Relaxed structures: In0.5Ga0.5As/Al0.6875Ga0.3125As0.5625Sb0.4375 on InP(001)

Each layer is strained to the substrate's lattice, and an alloy is one quasirandom cell.

A superlattice of the two layers (Al18As39Ga18In12Sb9), relaxed in r2SCAN:
96
Lattice="8.3226 0 0 0 8.3226 0 0 0 35.1104" pbc="T T T"
Ga 4.179 4.088 0.604
Ga 8.305 4.169 0.568
Ga 4.211 0.068 0.661
In 8.282 8.318 0.664
As 2.074 4.142 1.921
As 6.246 4.219 2.003
As 2.194 0.025 2.053
As 6.134 8.258 2.178
In 2.124 6.203 3.547
Ga 6.196 6.188 3.526
In 2.11 2.127 3.597
In 6.225 2.13 3.616
As 8.21 6.235 4.946
As 0.011 2.079 5.134
As 4.274 6.131 5.079
As 4.163 2.195 5.223
Ga 4.205 4.207 6.622
In 8.289 4.214 6.618
In 4.201 8.283 6.617
In 8.278 8.262 6.62
As 2.191 4.273 8.032
As 6.139 4.17 8.15
As 2.08 8.208 8.149
As 6.237 0.002 8.267
Ga 2.125 6.198 9.549
In 2.117 2.117 9.552
Ga 6.203 2.122 9.579
Ga 6.209 6.21 9.568
As 0.008 6.129 10.865
As 8.221 2.199 10.975
As 4.164 6.234 10.984
As 4.262 2.084 11.094
Ga 4.194 4.199 12.418
Ga 8.284 4.206 12.398
Ga 4.194 8.28 12.407
In 8.304 8.289 12.364
As 2.075 4.17 13.721
As 6.241 4.278 13.841
As 2.177 8.318 13.798
As 6.16 8.204 13.874
In 2.11 2.106 15.335
In 6.215 2.076 15.3
In 2.096 6.22 15.357
Ga 6.225 6.246 15.356
As 8.217 6.255 16.835
As 4.182 2.079 16.943
As 8.305 2.064 16.868
As 4.267 6.239 16.866
Al 8.294 0.006 18.233
Al 4.277 4.176 18.235
Al 8.217 4.152 18.174
Al 4.184 8.305 18.266
As 2.066 0.007 19.607
As 6.251 0.013 19.644
As 6.266 4.136 19.675
Sb 2.066 4.163 19.678
Ga 6.308 6.249 21.002
Al 2.086 1.953 21.148
Al 6.24 2.059 21.074
Al 1.975 6.379 21.094
As 4.19 2.028 22.521
As 8.298 2.033 22.463
Sb 4.184 6.266 22.542
As 8.277 6.286 22.484
Al 8.313 4.149 23.774
Ga 8.231 0.009 23.916
Ga 4.162 4.047 23.961
Ga 4.277 0.083 24.063
Sb 2.036 0.014 25.468
As 6.311 0.018 25.461
Sb 2.013 4.145 25.46
Sb 6.299 4.143 25.463
Al 6.349 6.364 26.941
Ga 6.353 1.972 26.951
Al 1.943 2.078 27.08
Al 1.96 6.244 27.06
Sb 4.199 2.036 28.474
As 8.268 2.046 28.503
Sb 4.194 6.297 28.48
As 8.274 6.283 28.507
Al 8.207 4.147 29.831
Al 8.305 0.023 29.952
Al 4.311 4.165 29.991
Al 4.161 0.006 30.149
As 2.014 0.04 31.43
As 6.295 0.021 31.431
Sb 2.056 4.133 31.353
As 6.303 4.14 31.405
Al 6.263 2.086 32.845
Ga 6.343 6.234 32.76
Al 1.959 6.325 32.806
Al 2.07 2.013 32.942
As 8.304 6.18 34.237
Sb 4.174 6.261 34.241
As 4.201 2.057 34.281
As 8.293 2.147 34.258
